Relaxed structures from a DFT study of the Σ89 (850)[001] symmetric tilt grain boundary in fcc Cu

They can include metastable forms and reference structures, such as a clean host or a free molecule. Learned potentials proposed many of the starting structures, and made any amorphous part.

One form of the boundary (Cu142), relaxed in r2SCAN:
142
Lattice="3.5757 0 0 -1.7878 16.8663 0 0 0 27.4556" pbc="T T T"
Cu 0 1.954 0.042
Cu 1.788 8.42 0.274
Cu 0 14.897 0.396
Cu 0 4.472 0.486
Cu 1.788 10.904 0.902
Cu 1.788 0.431 1.103
Cu 0 6.881 1.271
Cu 1.788 2.908 1.435
Cu 1.788 13.36 1.376
Cu 0 9.418 1.722
Cu 1.788 15.843 2.066
Cu 1.788 5.403 2.194
Cu 0 11.843 2.462
Cu 0 1.364 2.588
Cu 1.788 7.83 2.698
Cu 0 14.354 2.743
Cu 0 3.884 2.772
Cu 1.788 10.409 3.491
Cu 1.788 2.478 3.88
Cu 0 6.246 3.922
Cu 1.788 12.915 3.853
Cu 0 16.679 3.874
Cu 0 8.845 3.983
Cu 0 3.783 5.028
Cu 0 14.148 5.026
Cu 0 1.257 5.149
Cu 0 11.533 5.125
Cu 1.788 7.728 5.18
Cu 1.788 5.285 5.617
Cu 1.788 15.682 5.624
Cu 0 9.225 6.229
Cu 1.788 2.763 6.334
Cu 1.788 13.144 6.342
Cu 1.788 0.266 6.613
Cu 0 6.727 6.587
Cu 1.788 10.728 6.858
Cu 0 4.314 7.318
Cu 0 14.719 7.335
Cu 1.788 8.254 7.623
Cu 0 1.78 7.701
Cu 0 12.205 7.787
Cu 1.788 5.805 8.153
Cu 1.788 16.21 8.207
Cu 0 9.795 8.548
Cu 1.788 3.321 8.75
Cu 1.788 13.742 8.797
Cu 0 7.307 9.092
Cu 1.788 0.838 9.178
Cu 1.788 11.291 9.367
Cu 0 4.853 9.714
Cu 0 15.267 9.781
Cu 1.788 8.834 10.053
Cu 0 2.361 10.187
Cu 0 12.795 10.286
Cu 1.788 6.365 10.612
Cu 1.788 16.771 10.724
Cu 0 10.344 10.964
Cu 1.788 3.894 11.193
Cu 1.788 14.319 11.279
Cu 0 7.88 11.549
Cu 1.788 1.411 11.673
Cu 1.788 11.845 11.814
Cu 0 5.414 12.153
Cu 0 15.841 12.276
Cu 1.788 9.397 12.509
Cu 0 2.936 12.653
Cu 0 13.366 12.745
Cu 1.788 6.922 13.052
Cu 0 0.475 13.236
Cu 0 10.896 13.412
Cu 1.788 4.467 13.658
Cu 1.788 14.912 13.77
Cu 0 8.446 14.002
Cu 1.788 1.969 14.124
Cu 1.788 12.394 14.214
Cu 0 5.963 14.63
Cu 0 16.435 14.831
Cu 1.788 9.985 14.998
Cu 0 3.507 15.104
Cu 0 13.958 15.163
Cu 1.788 7.449 15.45
Cu 0 1.024 15.794
Cu 0 11.464 15.921
Cu 1.788 5.023 16.19
Cu 1.788 15.502 16.316
Cu 0 9.036 16.426
Cu 1.788 2.512 16.47
Cu 1.788 12.983 16.5
Cu 0 6.457 17.219
Cu 1.788 0.187 17.602
Cu 0 3.951 17.581
Cu 1.788 10.62 17.65
Cu 0 14.388 17.607
Cu 1.788 8.021 17.711
Cu 1.788 2.718 18.754
Cu 1.788 13.083 18.756
Cu 1.788 5.334 18.853
Cu 0 9.138 18.908
Cu 1.788 15.609 18.877
Cu 0 11.581 19.344
Cu 0 1.184 19.352
Cu 1.788 7.642 19.957
Cu 0 3.723 20.069
Cu 0 14.103 20.062
Cu 1.788 10.139 20.315
Cu 0 16.601 20.341
Cu 0 6.138 20.586
Cu 1.788 12.552 21.045
Cu 1.788 2.147 21.063
Cu 0 8.613 21.35
Cu 1.788 15.087 21.428
Cu 1.788 4.661 21.515
Cu 0 0.656 21.934
Cu 0 11.062 21.88
Cu 1.788 7.072 22.276
Cu 0 3.125 22.525
Cu 0 13.545 22.478
Cu 1.788 9.559 22.82
Cu 0 16.029 22.905
Cu 0 5.575 23.095
Cu 1.788 12.013 23.441
Cu 1.788 1.599 23.508
Cu 0 8.033 23.781
Cu 1.788 14.505 23.915
Cu 1.788 4.072 24.014
Cu 0 10.502 24.34
Cu 0 0.095 24.452
Cu 1.788 6.522 24.692
Cu 0 12.972 24.921
Cu 0 2.547 25.007
Cu 1.788 8.987 25.277
Cu 0 15.455 25.401
Cu 0 5.021 25.542
Cu 1.788 11.452 25.881
Cu 1.788 1.025 26.004
Cu 0 7.469 26.236
Cu 1.788 13.93 26.381
Cu 1.788 3.5 26.473
Cu 0 9.945 26.78
Cu 1.788 16.391 26.964
Cu 1.788 5.97 27.14
Cu 0 12.4 27.385

One form of the boundary (Cu146), relaxed in r2SCAN:
146
Lattice="3.5757 0 0 -1.7878 16.8663 0 0 0 28.2436" pbc="T T T"
Cu 0 3.712 0.144
Cu 0 14.1 0.131
Cu 1.788 10.125 0.554
Cu 0 16.587 0.621
Cu 0 6.189 0.685
Cu 1.788 2.178 1.174
Cu 1.788 12.57 1.163
Cu 0 8.625 1.428
Cu 1.788 4.663 1.605
Cu 1.788 15.054 1.582
Cu 0 11.066 2.141
Cu 0 0.669 2.162
Cu 1.788 7.135 2.289
Cu 0 3.111 2.635
Cu 0 13.508 2.631
Cu 1.788 9.575 2.989
Cu 0 16.035 3.027
Cu 0 5.636 3.069
Cu 1.788 1.583 3.725
Cu 1.788 11.982 3.722
Cu 0 8.039 3.892
Cu 1.788 4.068 4.013
Cu 1.788 14.478 4.009
Cu 0 0.127 4.707
Cu 0 10.519 4.701
Cu 1.788 6.563 4.799
Cu 0 2.537 5.186
Cu 0 12.949 5.186
Cu 0 5.043 5.338
Cu 1.788 8.984 5.324
Cu 0 15.485 5.33
Cu 1.788 1.037 6.464
Cu 1.788 3.701 6.464
Cu 0 7.473 6.464
Cu 1.788 11.424 6.464
Cu 1.788 14.126 6.464
Cu 0 5.043 7.591
Cu 1.788 8.984 7.605
Cu 0 15.485 7.598
Cu 0 2.537 7.742
Cu 0 12.949 7.742
Cu 1.788 6.563 8.129
Cu 0 0.127 8.221
Cu 0 10.519 8.227
Cu 1.788 4.068 8.916
Cu 1.788 14.478 8.92
Cu 0 8.039 9.036
Cu 1.788 1.583 9.203
Cu 1.788 11.982 9.206
Cu 0 5.636 9.86
Cu 1.788 9.575 9.94
Cu 0 16.035 9.901
Cu 0 3.111 10.293
Cu 0 13.508 10.297
Cu 1.788 7.135 10.639
Cu 0 0.669 10.767
Cu 0 11.066 10.787
Cu 1.788 4.663 11.323
Cu 1.788 15.054 11.346
Cu 0 8.625 11.501
Cu 1.788 2.178 11.755
Cu 1.788 12.57 11.765
Cu 0 6.189 12.243
Cu 0 16.587 12.307
Cu 1.788 10.125 12.374
Cu 0 3.712 12.784
Cu 0 14.1 12.797
Cu 1.788 7.688 13.093
Cu 0 1.238 13.249
Cu 0 11.63 13.277
Cu 1.788 5.236 13.773
Cu 1.788 15.628 13.801
Cu 0 9.179 13.957
Cu 1.788 2.766 14.253
Cu 1.788 13.154 14.266
Cu 1.788 0.279 14.743
Cu 0 6.741 14.676
Cu 1.788 10.677 14.807
Cu 0 4.297 15.285
Cu 0 14.688 15.295
Cu 1.788 8.242 15.549
Cu 0 1.813 15.704
Cu 0 12.204 15.727
Cu 1.788 5.8 16.263
Cu 1.788 16.197 16.283
Cu 0 9.732 16.411
Cu 1.788 3.358 16.753
Cu 1.788 13.755 16.757
Cu 1.788 0.831 17.149
Cu 0 7.291 17.11
Cu 1.788 11.23 17.19
Cu 0 4.884 17.844
Cu 0 15.283 17.847
Cu 1.788 8.827 18.014
Cu 0 2.388 18.13
Cu 0 12.799 18.134
Cu 1.788 6.347 18.823
Cu 1.788 16.739 18.829
Cu 0 10.303 18.921
Cu 1.788 3.918 19.308
Cu 1.788 14.329 19.308
Cu 0 7.882 19.445
Cu 1.788 1.381 19.452
Cu 1.788 11.824 19.459
Cu 0 2.74 20.586
Cu 0 5.442 20.586
Cu 1.788 9.394 20.586
Cu 0 13.166 20.586
Cu 0 15.829 20.586
Cu 1.788 1.381 21.72
Cu 0 7.882 21.726
Cu 1.788 11.824 21.712
Cu 1.788 3.918 21.864
Cu 1.788 14.329 21.864
Cu 1.788 6.347 22.349
Cu 0 10.303 22.251
Cu 1.788 16.739 22.343
Cu 0 2.388 23.041
Cu 0 12.799 23.037
Cu 1.788 8.827 23.158
Cu 0 4.884 23.328
Cu 0 15.283 23.325
Cu 1.788 0.831 24.023
Cu 1.788 11.23 23.981
Cu 0 7.291 24.061
Cu 1.788 3.358 24.419
Cu 1.788 13.755 24.415
Cu 0 9.732 24.761
Cu 1.788 5.8 24.909
Cu 1.788 16.197 24.888
Cu 0 12.204 25.445
Cu 0 1.813 25.468
Cu 1.788 8.242 25.622
Cu 0 4.297 25.887
Cu 0 14.688 25.876
Cu 1.788 0.279 26.429
Cu 1.788 10.677 26.365
Cu 0 6.741 26.496
Cu 1.788 2.766 26.919
Cu 1.788 13.154 26.906
Cu 0 9.179 27.215
Cu 1.788 5.236 27.399
Cu 1.788 15.628 27.371
Cu 0 1.238 27.923
Cu 0 11.63 27.895
Cu 1.788 7.688 28.078

One form of the boundary (Cu144), relaxed in r2SCAN:
144
Lattice="3.5757 0 0 -1.7878 16.8663 0 0 0 27.831" pbc="T T T"
Cu 1.788 14.39 0.078
Cu 1.788 4.004 0.192
Cu 0 10.398 0.512
Cu 0 0.018 0.606
Cu 1.788 6.44 0.861
Cu 0 12.856 1.081
Cu 0 2.486 1.188
Cu 1.788 8.887 1.461
Cu 0 15.355 1.527
Cu 0 4.943 1.74
Cu 1.788 0.974 2.143
Cu 1.788 11.339 2.058
Cu 0 7.378 2.426
Cu 1.788 13.809 2.527
Cu 1.788 3.426 2.687
Cu 0 9.838 2.982
Cu 1.788 16.331 2.989
Cu 1.788 5.887 3.347
Cu 0 12.281 3.567
Cu 0 1.884 3.699
Cu 1.788 8.325 3.945
Cu 0 14.775 3.922
Cu 0 4.39 4.172
Cu 1.788 0.396 4.641
Cu 1.788 10.8 4.567
Cu 0 6.801 4.952
Cu 1.788 13.24 5.008
Cu 1.788 2.81 5.14
Cu 1.788 15.76 5.287
Cu 0 9.327 5.408
Cu 1.788 5.326 5.891
Cu 0 11.757 6.141
Cu 0 1.189 6.348
Cu 0 14.272 6.321
Cu 1.788 7.768 6.408
Cu 0 3.788 6.47
Cu 1.788 10.368 7.195
Cu 1.788 15.349 7.519
Cu 1.788 2.509 7.622
Cu 0 6.234 7.639
Cu 1.788 12.851 7.562
Cu 0 8.823 7.701
Cu 1.788 0.012 7.953
Cu 0 3.883 8.75
Cu 0 14.222 8.776
Cu 1.788 7.78 8.927
Cu 0 11.571 8.868
Cu 0 1.377 9.009
Cu 1.788 5.366 9.402
Cu 1.788 15.787 9.769
Cu 0 9.294 9.965
Cu 1.788 2.876 10.103
Cu 1.788 13.199 10.098
Cu 0 6.816 10.362
Cu 1.788 0.41 10.554
Cu 1.788 10.797 10.634
Cu 0 4.41 11.079
Cu 0 14.767 11.173
Cu 1.788 8.341 11.393
Cu 0 1.903 11.533
Cu 0 12.272 11.572
Cu 1.788 5.904 11.943
Cu 1.788 16.304 12.124
Cu 0 9.874 12.321
Cu 1.788 3.434 12.542
Cu 1.788 13.8 12.604
Cu 0 7.404 12.891
Cu 1.788 0.95 13.02
Cu 1.788 11.364 13.172
Cu 0 4.961 13.504
Cu 0 15.328 13.606
Cu 1.788 8.923 13.853
Cu 0 2.476 13.994
Cu 0 12.862 14.107
Cu 1.788 6.469 14.428
Cu 1.788 16.848 14.522
Cu 0 10.427 14.776
Cu 1.788 4.011 14.997
Cu 1.788 14.381 15.104
Cu 1.788 1.512 15.443
Cu 0 7.979 15.376
Cu 1.788 11.923 15.656
Cu 0 5.527 15.973
Cu 0 15.892 16.058
Cu 1.788 9.489 16.341
Cu 0 3.057 16.442
Cu 0 13.44 16.602
Cu 0 0.535 16.904
Cu 1.788 7.028 16.897
Cu 0 10.98 17.262
Cu 1.788 4.586 17.483
Cu 1.788 14.982 17.614
Cu 1.788 2.091 17.838
Cu 0 8.541 17.86
Cu 1.788 12.477 18.087
Cu 0 6.066 18.483
Cu 0 16.47 18.557
Cu 0 3.626 18.923
Cu 1.788 10.065 18.867
Cu 0 14.056 19.056
Cu 0 1.107 19.203
Cu 1.788 7.539 19.324
Cu 0 11.541 19.806
Cu 1.788 5.109 20.056
Cu 1.788 2.594 20.237
Cu 0 9.098 20.324
Cu 1.788 15.677 20.264
Cu 1.788 13.078 20.385
Cu 0 6.498 21.111
Cu 0 1.517 21.435
Cu 0 4.015 21.477
Cu 0 14.357 21.538
Cu 1.788 8.043 21.616
Cu 1.788 10.632 21.554
Cu 0 16.855 21.869
Cu 1.788 2.645 22.691
Cu 1.788 12.983 22.665
Cu 1.788 5.295 22.784
Cu 0 9.086 22.842
Cu 1.788 15.49 22.925
Cu 0 11.5 23.318
Cu 0 1.079 23.684
Cu 1.788 7.573 23.881
Cu 0 3.667 24.014
Cu 0 13.99 24.018
Cu 1.788 10.051 24.278
Cu 0 6.069 24.55
Cu 0 16.456 24.469
Cu 1.788 12.456 24.994
Cu 1.788 2.1 25.089
Cu 0 8.526 25.308
Cu 1.788 14.964 25.449
Cu 1.788 4.594 25.487
Cu 0 10.963 25.859
Cu 0 0.562 26.04
Cu 1.788 6.993 26.236
Cu 0 3.066 26.519
Cu 0 13.432 26.458
Cu 1.788 9.462 26.807
Cu 0 15.916 26.935
Cu 0 5.502 27.088
Cu 1.788 11.905 27.419
Cu 1.788 1.538 27.521
Cu 0 7.944 27.769

The cleaved cell (Cu142), relaxed in r2SCAN:
142
Lattice="3.5757 0 0 -1.7878 16.8663 0 0 0 40.4556" pbc="T T F"
Cu 0 3.709 6.85
Cu 0 14.151 7.033
Cu 1.788 7.684 7.189
Cu 0 1.252 7.356
Cu 0 11.681 7.503
Cu 1.788 5.217 7.662
Cu 1.788 15.655 7.859
Cu 0 9.203 7.994
Cu 1.788 2.748 8.193
Cu 1.788 13.172 8.36
Cu 0 6.722 8.534
Cu 1.788 0.28 8.742
Cu 1.788 10.695 8.874
Cu 0 4.291 9.19
Cu 0 14.713 9.377
Cu 1.788 8.26 9.526
Cu 0 1.809 9.744
Cu 0 12.224 9.892
Cu 1.788 5.797 10.118
Cu 1.788 16.221 10.322
Cu 0 9.765 10.457
Cu 1.788 3.321 10.69
Cu 1.788 13.743 10.856
Cu 0 7.297 11.039
Cu 1.788 0.857 11.251
Cu 1.788 11.263 11.377
Cu 0 4.836 11.641
Cu 0 15.263 11.838
Cu 1.788 8.806 11.984
Cu 0 2.37 12.202
Cu 0 12.785 12.338
Cu 1.788 6.348 12.575
Cu 1.788 16.778 12.795
Cu 0 10.315 12.924
Cu 1.788 3.887 13.16
Cu 1.788 14.314 13.329
Cu 0 7.86 13.51
Cu 1.788 1.418 13.715
Cu 1.788 11.824 13.822
Cu 0 5.4 14.106
Cu 0 15.839 14.323
Cu 1.788 9.371 14.463
Cu 0 2.936 14.661
Cu 0 13.354 14.777
Cu 1.788 6.906 15.026
Cu 0 0.478 15.285
Cu 0 10.873 15.391
Cu 1.788 4.461 15.635
Cu 1.788 14.907 15.809
Cu 0 8.431 15.978
Cu 1.788 1.974 16.153
Cu 1.788 12.378 16.224
Cu 0 5.955 16.603
Cu 0 16.435 16.875
Cu 1.788 9.965 16.978
Cu 0 3.509 17.111
Cu 0 13.948 17.19
Cu 1.788 7.441 17.44
Cu 0 1.026 17.832
Cu 0 11.442 17.91
Cu 1.788 5.019 18.176
Cu 1.788 15.492 18.342
Cu 0 9.017 18.42
Cu 1.788 2.519 18.488
Cu 1.788 12.962 18.512
Cu 0 6.453 19.183
Cu 1.788 0.185 19.626
Cu 0 3.961 19.589
Cu 0 14.378 19.626
Cu 1.788 7.998 19.719
Cu 1.788 10.599 19.651
Cu 1.788 2.739 20.767
Cu 1.788 13.081 20.768
Cu 1.788 5.354 20.854
Cu 0 9.131 20.913
Cu 1.788 15.607 20.897
Cu 0 1.195 21.356
Cu 0 11.576 21.352
Cu 1.788 7.652 21.979
Cu 0 3.741 22.085
Cu 0 14.105 22.078
Cu 1.788 10.142 22.328
Cu 0 16.609 22.351
Cu 0 6.15 22.62
Cu 1.788 2.164 23.066
Cu 1.788 12.557 23.055
Cu 0 8.624 23.369
Cu 1.788 15.094 23.445
Cu 1.788 4.674 23.543
Cu 0 0.671 23.932
Cu 0 11.069 23.898
Cu 1.788 7.08 24.304
Cu 0 3.141 24.54
Cu 0 13.553 24.491
Cu 1.788 9.567 24.846
Cu 0 16.038 24.915
Cu 0 5.58 25.142
Cu 1.788 1.616 25.5
Cu 1.788 12.018 25.453
Cu 0 8.038 25.804
Cu 1.788 14.51 25.938
Cu 1.788 4.081 26.063
Cu 0 0.11 26.444
Cu 0 10.507 26.372
Cu 1.788 6.524 26.729
Cu 0 12.982 26.932
Cu 0 2.569 27.016
Cu 1.788 8.992 27.306
Cu 0 15.462 27.411
Cu 0 5.021 27.617
Cu 1.788 11.46 27.886
Cu 1.788 1.056 27.968
Cu 0 7.477 28.255
Cu 1.788 13.939 28.411
Cu 1.788 3.516 28.544
Cu 0 9.944 28.826
Cu 1.788 16.407 28.931
Cu 1.788 5.966 29.184
Cu 0 12.418 29.391
Cu 0 2.005 29.492
Cu 1.788 8.432 29.772
Cu 0 14.902 29.896
Cu 0 4.472 30.085
Cu 1.788 10.912 30.336
Cu 1.788 0.494 30.432
Cu 0 6.922 30.703
Cu 1.788 13.391 30.868
Cu 1.788 2.97 31
Cu 0 9.407 31.272
Cu 1.788 15.833 31.452
Cu 1.788 5.395 31.688
Cu 0 11.849 31.894
Cu 0 1.434 31.99
Cu 1.788 7.863 32.262
Cu 0 14.342 32.368
Cu 0 3.902 32.543
Cu 1.788 10.343 32.792
Cu 0 16.809 32.827
Cu 0 6.36 33.085
Cu 1.788 12.833 33.212
Cu 1.788 2.396 33.341
Cu 0 8.822 33.606

The cleaved cell (Cu142), relaxed in r2SCAN:
142
Lattice="3.5757 0 0 -1.7878 16.8663 0 0 0 40.4556" pbc="T T F"
Cu 0 3.704 6.422
Cu 0 14.147 6.6
Cu 0 1.244 6.919
Cu 0 11.682 7.074
Cu 1.788 5.199 7.275
Cu 1.788 15.65 7.424
Cu 0 9.214 7.603
Cu 1.788 2.735 7.757
Cu 1.788 13.171 7.931
Cu 0 6.735 8.102
Cu 1.788 0.276 8.305
Cu 1.788 10.696 8.445
Cu 0 4.294 8.755
Cu 0 14.713 8.944
Cu 1.788 8.226 8.986
Cu 0 1.812 9.308
Cu 0 12.227 9.463
Cu 1.788 5.811 9.666
Cu 1.788 16.222 9.886
Cu 0 9.749 10
Cu 1.788 3.326 10.253
Cu 1.788 13.743 10.423
Cu 0 7.304 10.576
Cu 1.788 0.859 10.814
Cu 1.788 11.26 10.937
Cu 0 4.84 11.197
Cu 0 15.267 11.403
Cu 1.788 8.799 11.513
Cu 0 2.373 11.764
Cu 0 12.787 11.906
Cu 1.788 6.348 12.118
Cu 1.788 16.78 12.358
Cu 0 10.308 12.467
Cu 1.788 3.888 12.723
Cu 1.788 14.316 12.892
Cu 0 7.857 13.051
Cu 1.788 1.42 13.279
Cu 1.788 11.821 13.379
Cu 0 5.399 13.661
Cu 0 15.842 13.888
Cu 1.788 9.367 14.003
Cu 0 2.937 14.224
Cu 0 13.356 14.34
Cu 1.788 6.904 14.568
Cu 0 0.478 14.85
Cu 0 10.87 14.938
Cu 1.788 4.461 15.194
Cu 1.788 14.907 15.37
Cu 0 8.428 15.521
Cu 1.788 1.973 15.714
Cu 1.788 12.376 15.782
Cu 0 5.954 16.154
Cu 0 16.436 16.436
Cu 1.788 9.962 16.52
Cu 0 3.509 16.672
Cu 0 13.948 16.752
Cu 1.788 7.44 16.984
Cu 0 1.026 17.398
Cu 0 11.44 17.461
Cu 1.788 5.02 17.735
Cu 1.788 15.49 17.902
Cu 1.788 2.52 18.05
Cu 0 9.016 17.965
Cu 1.788 12.959 18.072
Cu 0 6.453 18.732
Cu 0 3.962 19.149
Cu 1.788 0.186 19.186
Cu 1.788 10.597 19.196
Cu 0 14.378 19.188
Cu 1.788 7.999 19.262
Cu 1.788 2.738 20.327
Cu 1.788 13.084 20.327
Cu 1.788 5.352 20.413
Cu 0 9.132 20.458
Cu 1.788 15.609 20.457
Cu 0 1.195 20.919
Cu 0 11.578 20.9
Cu 1.788 7.652 21.522
Cu 0 3.74 21.644
Cu 0 14.104 21.64
Cu 1.788 10.145 21.872
Cu 0 16.609 21.913
Cu 0 6.15 22.173
Cu 1.788 2.165 22.628
Cu 1.788 12.56 22.613
Cu 0 8.627 22.913
Cu 1.788 15.097 23.005
Cu 1.788 4.674 23.101
Cu 0 11.073 23.443
Cu 0 0.672 23.494
Cu 1.788 7.082 23.848
Cu 0 3.143 24.102
Cu 0 13.556 24.052
Cu 1.788 9.572 24.391
Cu 0 16.041 24.476
Cu 0 5.583 24.698
Cu 1.788 12.025 25.008
Cu 1.788 1.62 25.061
Cu 0 8.044 25.346
Cu 1.788 14.516 25.499
Cu 1.788 4.085 25.622
Cu 0 10.515 25.915
Cu 0 0.115 26.007
Cu 1.788 6.527 26.274
Cu 0 12.987 26.494
Cu 0 2.574 26.58
Cu 1.788 8.999 26.85
Cu 0 15.468 26.975
Cu 0 5.025 27.179
Cu 1.788 11.469 27.441
Cu 1.788 1.061 27.53
Cu 0 7.484 27.791
Cu 1.788 13.946 27.973
Cu 1.788 3.522 28.109
Cu 0 9.956 28.36
Cu 1.788 16.414 28.493
Cu 1.788 5.972 28.734
Cu 0 12.424 28.955
Cu 0 2.011 29.055
Cu 1.788 8.443 29.305
Cu 0 14.91 29.459
Cu 0 4.479 29.652
Cu 1.788 10.921 29.893
Cu 1.788 0.501 29.995
Cu 0 6.923 30.242
Cu 1.788 13.397 30.431
Cu 1.788 2.975 30.565
Cu 0 9.429 30.807
Cu 1.788 15.841 31.016
Cu 1.788 5.404 31.252
Cu 0 11.856 31.462
Cu 0 1.441 31.556
Cu 1.788 7.896 31.726
Cu 0 14.349 31.931
Cu 0 3.91 32.106
Cu 1.788 10.354 32.358
Cu 0 16.816 32.391
Cu 0 6.358 32.695
Cu 1.788 12.845 32.779
Cu 1.788 2.4 32.907
Cu 0 8.824 33.192
Cu 1.788 7.38 34.034
